Relaxed structures from a DFT study of an O vacancy in amorphous In-Zn oxide (In:Zn = 2:1)

They can include metastable forms and reference structures, such as a clean host or a free molecule. Learned potentials proposed many of the starting structures, and made any amorphous part.

A periodic cell (In48O95Zn24), relaxed in HSE06:
167
Lattice="13.0532 0 0 0 13.0532 0 0 0 13.0532" pbc="T T T"
O 9.848 8.935 0.216
O 6.555 3.751 0.338
Zn 4.487 4.567 0.325
O 0.159 7.741 0.306
In 0.938 12.138 0.372
O 5.195 6.355 0.526
Zn 10.226 10.873 0.485
O 4.763 11.422 0.538
O 5.216 0.969 0.698
Zn 6.595 10.617 0.734
In 11.071 0.776 0.827
O 9.251 12.797 0.77
Zn 3.428 7.214 0.938
O 11.97 11.85 0.882
O 12.526 4.937 1.048
O 2.634 5.456 1.01
In 7.349 5.544 1.028
O 2.467 0.45 1.181
O 12.918 1.603 1.243
O 9.379 4.654 1.211
O 3.271 9.008 1.491
Zn 5.869 2.524 1.745
O 3.965 3.187 1.705
O 7.862 7.487 1.66
Zn 7.963 0.121 2.128
In 4.279 12.756 2.098
In 0.006 6.947 2.171
Zn 9.644 8.448 2.26
O 7.155 11.4 2.316
Zn 8.868 3.073 2.4
In 12.354 3.32 2.372
O 1.137 11.527 2.42
O 10.553 2.069 2.452
O 10.213 10.399 2.537
O 11.02 7.148 2.555
O 7.376 1.879 2.736
In 0.974 0.715 2.792
In 2.658 4.384 2.913
Zn 10.203 5.496 2.888
In 12.217 10.794 2.89
O 0.376 8.928 2.98
O 6.466 5.457 3.055
In 2.362 9.895 3.095
O 1.107 2.964 3.367
In 6.66 7.553 3.39
O 1.309 5.924 3.45
O 3.833 11.447 3.607
In 8.584 10.871 3.849
O 12.24 12.958 3.793
O 9.034 4.311 3.94
O 11.68 4.539 3.877
O 8.374 8.777 3.885
O 8.895 12.967 3.985
O 2.327 0.877 4.247
Zn 10.581 0.917 4.152
O 5.201 0.847 4.434
O 5.229 8.607 4.492
Zn 5.188 10.528 4.683
O 3.5 3.995 4.901
In 7.303 4.81 4.899
In 7.183 0.633 4.961
O 12.19 10.277 5.013
In 12.994 5.676 5.117
In 0.3 8.45 5.122
O 2.186 9.358 5.1
O 6.853 11.4 5.09
Zn 4.799 2.58 5.304
Zn 10.329 3.748 5.332
In 1.728 2.497 5.416
O 7.127 6.818 5.408
Zn 12.813 12.15 5.442
In 3.496 12.859 5.465
O 10.198 1.87 5.803
In 8.694 8.186 5.836
O 6.668 3.005 5.875
O 9.301 10.354 6.032
O 1.175 4.354 6.317
O 1.437 12.158 6.402
O 11.614 4.764 6.461
In 5.413 7.863 6.453
O 4.327 11.295 6.459
O 3.441 1.693 6.57
O 0.216 1.808 6.73
O 8.778 4.818 6.675
O 10.459 7.773 6.681
In 3.063 5.06 6.832
O 7.899 0.113 6.942
In 11.218 10.005 6.855
In 2.311 10.244 6.989
In 7.566 10.976 6.969
O 4.955 5.942 7.143
O 11.552 12.31 7.071
O 7.194 8.816 7.252
O 0.32 9.3 7.377
In 9.995 0.614 7.455
In 7.744 3.432 7.697
In 12.699 3.502 7.737
In 10.361 5.877 7.682
O 4.074 9.009 7.694
In 0.356 0.126 7.976
O 2.274 6.557 7.998
Zn 0.643 7.502 8.215
In 3.594 1.724 8.646
O 3.529 3.804 8.63
In 4.665 11.367 8.602
O 8.854 2.011 8.675
O 5.181 0.441 8.753
O 2.657 11.37 8.783
Zn 5.174 5.029 8.861
O 12.035 6.753 8.901
O 10.942 9.813 8.873
O 6.755 11.246 8.858
In 7.264 0.423 9.009
O 11.008 4.186 8.976
Zn 7.604 7.956 8.992
O 9.072 6.68 9.216
O 1.732 1.097 9.335
O 6.493 3.766 9.279
In 3.531 7.768 9.252
O 11.861 1.369 9.398
O 9.209 12.609 9.421
O 0.744 3.865 9.498
Zn 13.013 9.848 9.46
O 0.076 11.765 9.575
O 1.634 8.605 9.71
In 10.607 8.025 9.941
O 5.835 8.162 9.88
Zn 9.569 10.763 9.863
In 10.24 2.71 10.293
O 4.217 6.018 10.274
O 8.561 9.163 10.302
In 12.348 5.267 10.379
In 2.699 4.495 10.498
In 2.045 12.313 10.526
In 6.626 10.022 10.719
In 11.666 12.719 10.725
In 0.375 2.234 10.846
O 4.71 10.952 10.803
Zn 8.89 5.656 10.925
O 12.259 8.77 11.027
O 6.987 1.082 11.077
O 8.69 3.776 11.173
O 1.167 5.862 11.296
O 3.545 0.556 11.365
In 6.652 3.199 11.351
O 11.814 3.588 11.602
O 10.763 6.313 11.596
In 1.193 7.985 11.619
O 10.3 11.428 11.578
O 0.392 0.308 11.75
O 4.447 3.491 11.666
In 5.487 7.152 11.701
O 10.432 1.165 11.813
In 8.732 12.959 11.779
O 3.379 8.059 11.928
In 5.359 12.78 11.934
O 7.525 6.465 12.031
O 7.175 11.615 12.041
O 1.801 3.206 12.074
O 1.871 10.871 12.101
O 6.33 9.056 12.614
In 3.693 9.979 12.63
Zn 11.425 8.02 12.711
Zn 8.134 8.193 12.828
In 3.324 1.971 12.945
Zn 10.842 4.742 12.972
Zn 1.08 4.853 13.03

A periodic cell (In48O95Zn24), relaxed in r2SCAN:
167
Lattice="13.0532 0 0 0 13.0532 0 0 0 13.0532" pbc="T T T"
O 9.837 8.931 0.209
Zn 4.516 4.554 0.286
O 0.144 7.82 0.318
O 6.645 3.703 0.392
In 0.943 12.153 0.363
O 5.211 6.34 0.545
Zn 10.239 10.847 0.476
O 4.737 11.453 0.59
O 5.245 0.998 0.697
In 11.068 0.753 0.849
Zn 6.558 10.601 0.759
O 9.231 12.744 0.837
Zn 3.437 7.182 0.949
O 11.976 11.825 0.879
O 12.568 4.958 1.011
O 2.645 5.442 0.971
In 7.399 5.511 1.006
O 2.451 0.515 1.125
O 12.929 1.597 1.209
O 9.431 4.633 1.206
O 3.31 8.973 1.466
O 7.921 7.453 1.632
O 3.993 3.187 1.704
Zn 5.887 2.533 1.783
In 0.037 6.929 2.149
In 4.221 12.886 2.132
Zn 7.924 0.043 2.179
In 12.372 3.324 2.332
Zn 9.66 8.44 2.263
Zn 8.871 3.05 2.37
O 7.059 11.274 2.431
O 1.199 11.522 2.409
O 10.567 2.07 2.458
O 11.042 7.146 2.545
O 10.244 10.383 2.529
In 0.999 0.73 2.795
O 7.395 1.84 2.767
In 2.684 4.363 2.9
Zn 10.209 5.503 2.877
In 12.272 10.755 2.855
O 6.461 5.417 3.022
O 0.43 8.903 2.985
In 2.436 9.875 3.103
In 6.671 7.525 3.315
O 1.117 2.929 3.372
O 1.348 5.911 3.448
O 3.917 11.432 3.575
O 11.69 4.537 3.848
O 12.274 12.954 3.776
O 9.029 4.306 3.903
O 8.386 8.781 3.868
In 8.724 10.877 3.941
Zn 5.62 10.586 3.959
O 8.962 12.974 3.96
O 2.461 0.829 4.185
Zn 10.638 0.929 4.154
O 5.264 8.697 4.302
O 5.237 0.84 4.368
O 3.514 3.958 4.901
In 7.286 4.806 4.877
In 7.255 0.738 4.954
O 12.18 10.256 4.983
O 6.897 11.49 5.042
In 13.012 5.654 5.104
In 0.332 8.442 5.141
O 2.231 9.334 5.097
Zn 4.805 2.543 5.286
Zn 10.324 3.753 5.286
In 1.793 2.442 5.411
O 7.053 6.835 5.369
Zn 12.856 12.109 5.405
In 3.625 12.764 5.44
O 10.187 1.881 5.792
O 6.701 2.942 5.837
In 8.634 8.185 5.841
O 9.247 10.362 6.069
O 1.175 4.325 6.31
In 5.327 7.93 6.315
O 11.592 4.757 6.43
O 1.485 12.122 6.354
O 3.486 1.633 6.575
O 8.752 4.849 6.617
O 10.44 7.784 6.632
O 4.418 11.307 6.624
O 0.219 1.765 6.667
In 3.042 5.066 6.841
In 11.199 9.989 6.83
O 7.911 0.123 6.945
In 7.419 10.995 6.947
In 2.382 10.233 6.996
O 11.589 12.28 7.018
O 4.907 5.977 7.099
O 7.101 8.839 7.227
O 0.334 9.241 7.34
In 10.031 0.59 7.448
O 3.916 8.822 7.595
In 7.764 3.439 7.677
In 12.627 3.44 7.694
In 10.344 5.899 7.65
In 0.4 0.09 7.929
Zn 0.674 7.487 8.271
O 2.209 6.31 8.365
O 3.559 3.815 8.586
In 3.596 1.751 8.676
O 8.873 2.025 8.673
In 4.662 11.549 8.7
O 5.24 0.549 8.829
Zn 5.204 5.051 8.823
O 2.64 11.366 8.818
O 11.996 6.791 8.873
O 10.936 9.821 8.857
O 6.79 11.305 8.919
In 7.337 0.453 9.023
O 10.941 4.208 8.951
Zn 7.548 7.96 8.952
O 9.018 6.689 9.178
O 1.712 1.11 9.317
O 11.846 1.41 9.347
O 6.534 3.812 9.27
In 3.552 7.802 9.344
O 0.661 3.882 9.436
Zn 12.98 9.848 9.42
O 9.338 12.632 9.389
O 0.041 11.764 9.543
O 1.614 8.667 9.688
Zn 9.546 10.772 9.83
In 10.561 8.044 9.95
O 5.806 8.201 9.875
In 2.515 4.733 10.224
In 10.234 2.707 10.293
In 12.282 5.295 10.35
O 4.276 5.99 10.288
O 8.55 9.163 10.271
In 1.992 12.306 10.539
In 6.631 10.035 10.733
In 11.605 12.726 10.664
In 0.389 2.245 10.821
O 4.715 10.979 10.832
Zn 8.865 5.65 10.873
O 12.222 8.812 11.026
O 7.037 1.059 11.101
O 8.706 3.784 11.207
O 3.532 0.542 11.333
O 1.077 5.956 11.277
In 6.673 3.189 11.367
O 11.812 3.594 11.59
O 10.725 6.33 11.586
In 1.169 8.103 11.628
O 10.261 11.41 11.584
O 0.363 0.302 11.722
O 4.566 3.425 11.698
In 5.496 7.134 11.705
O 10.427 1.156 11.836
O 3.393 8.081 11.838
In 8.723 12.946 11.847
O 1.853 3.294 11.939
O 7.533 6.468 12.01
In 5.362 12.801 11.971
O 1.837 10.815 12.103
O 7.168 11.592 12.117
O 6.311 9.044 12.632
In 3.711 9.988 12.635
Zn 11.412 8.017 12.71
Zn 8.133 8.194 12.815
In 3.342 2.024 12.865
Zn 10.854 4.733 12.952
Zn 1.108 4.861 12.961

A periodic cell (In48O95Zn24), relaxed in HSE06:
167
Lattice="13.0532 0 0 0 13.0532 0 0 0 13.0532" pbc="T T T"
O 9.854 8.931 0.209
Zn 4.518 4.558 0.29
O 0.152 7.792 0.305
O 6.684 3.696 0.403
In 0.922 12.187 0.363
O 5.219 6.34 0.526
Zn 10.246 10.85 0.475
O 4.744 11.424 0.546
O 5.233 0.964 0.695
Zn 6.567 10.599 0.73
In 11.053 0.753 0.849
O 9.226 12.741 0.815
Zn 3.448 7.201 0.929
O 11.971 11.838 0.888
O 12.576 4.92 1.01
O 2.651 5.447 0.981
In 7.402 5.513 1.009
O 2.435 0.529 1.12
O 12.915 1.566 1.244
O 9.431 4.628 1.207
O 3.299 8.997 1.482
O 7.932 7.448 1.636
O 3.988 3.186 1.691
Zn 5.89 2.51 1.756
In 4.176 12.817 2.037
In 0.042 6.944 2.147
Zn 7.932 0.022 2.176
In 12.384 3.309 2.34
Zn 9.687 8.433 2.262
Zn 8.865 3.042 2.383
O 7.065 11.243 2.423
O 1.192 11.537 2.397
O 10.567 2.061 2.454
O 11.059 7.129 2.549
O 10.252 10.383 2.545
In 0.997 0.718 2.814
O 7.389 1.813 2.766
In 2.679 4.357 2.892
Zn 10.232 5.476 2.867
In 12.268 10.774 2.872
O 6.499 5.43 3.034
O 0.415 8.926 2.979
In 2.414 9.895 3.095
In 6.705 7.516 3.327
O 1.129 2.92 3.369
O 1.334 5.901 3.424
O 3.926 11.46 3.55
O 12.276 12.933 3.795
O 9.041 4.296 3.916
O 11.706 4.514 3.852
O 8.411 8.762 3.88
Zn 5.62 10.578 3.928
In 8.719 10.854 3.941
O 8.949 12.946 3.968
Zn 10.628 0.911 4.147
O 2.408 0.813 4.239
O 5.3 8.684 4.3
O 5.258 0.871 4.473
O 3.507 3.972 4.895
In 7.316 4.813 4.886
In 7.252 0.692 4.959
O 12.173 10.25 5.003
O 6.892 11.46 5.048
In 13.013 5.667 5.086
In 0.336 8.454 5.134
O 2.202 9.391 5.084
Zn 4.822 2.583 5.34
Zn 10.335 3.741 5.296
In 1.784 2.451 5.418
O 7.068 6.829 5.383
Zn 12.843 12.104 5.44
In 3.651 12.803 5.437
O 10.197 1.865 5.79
O 6.697 3.018 5.881
In 8.633 8.186 5.85
O 9.243 10.357 6.075
O 1.18 4.344 6.29
In 5.335 7.924 6.303
O 11.599 4.781 6.423
O 1.446 12.136 6.418
O 3.467 1.665 6.584
O 8.768 4.854 6.64
O 4.366 11.345 6.639
O 0.223 1.796 6.697
O 10.421 7.792 6.657
In 3.046 5.064 6.826
In 11.191 9.982 6.834
O 7.9 0.113 6.941
In 7.423 10.983 6.947
In 2.377 10.264 6.993
O 11.557 12.296 7.043
O 4.881 6 7.114
O 7.098 8.834 7.22
In 9.998 0.59 7.44
O 0.344 9.245 7.359
O 3.898 8.806 7.541
In 10.348 5.899 7.649
In 7.764 3.47 7.702
In 12.638 3.481 7.676
In 0.36 0.117 7.952
O 2.201 6.293 8.349
Zn 0.671 7.485 8.266
O 3.549 3.82 8.586
In 3.58 1.763 8.664
O 8.858 2.023 8.657
In 4.648 11.576 8.705
O 5.225 0.569 8.833
Zn 5.185 5.052 8.84
O 10.946 4.192 8.936
O 11.997 6.771 8.871
O 10.942 9.822 8.852
O 2.65 11.315 8.861
O 6.756 11.305 8.891
In 7.321 0.451 9.017
Zn 7.552 7.972 8.955
O 9.036 6.702 9.182
O 1.72 1.107 9.319
O 6.55 3.855 9.29
In 3.561 7.789 9.281
O 11.849 1.394 9.382
O 0.649 3.883 9.424
Zn 13.007 9.857 9.416
O 9.284 12.636 9.401
O 0.045 11.777 9.561
O 1.645 8.629 9.703
Zn 9.565 10.78 9.832
In 10.577 8.043 9.917
O 5.792 8.198 9.871
In 2.475 4.77 10.173
In 10.239 2.696 10.282
In 12.257 5.28 10.345
O 4.241 6.012 10.289
O 8.54 9.183 10.251
In 1.995 12.32 10.538
In 6.624 10.037 10.72
In 11.63 12.739 10.697
In 0.397 2.257 10.812
O 4.726 10.979 10.829
Zn 8.866 5.651 10.875
O 12.236 8.783 11
O 7.039 1.058 11.093
O 8.716 3.774 11.181
O 3.537 0.53 11.349
O 1.049 5.93 11.267
In 6.696 3.185 11.378
O 11.812 3.582 11.572
O 10.729 6.319 11.581
In 1.17 8.047 11.614
O 10.284 11.427 11.574
O 0.37 0.329 11.725
O 4.611 3.403 11.726
In 5.494 7.147 11.7
O 10.42 1.157 11.844
In 8.73 12.943 11.823
O 1.874 3.293 11.91
O 3.374 8.072 11.906
In 5.369 12.797 11.948
O 7.526 6.46 12.008
O 1.839 10.873 12.117
O 7.173 11.6 12.091
O 6.345 9.037 12.605
In 3.67 9.991 12.626
Zn 11.42 8.008 12.686
In 3.355 2.029 12.848
Zn 8.146 8.179 12.818
Zn 10.866 4.724 12.956
Zn 1.126 4.848 12.961
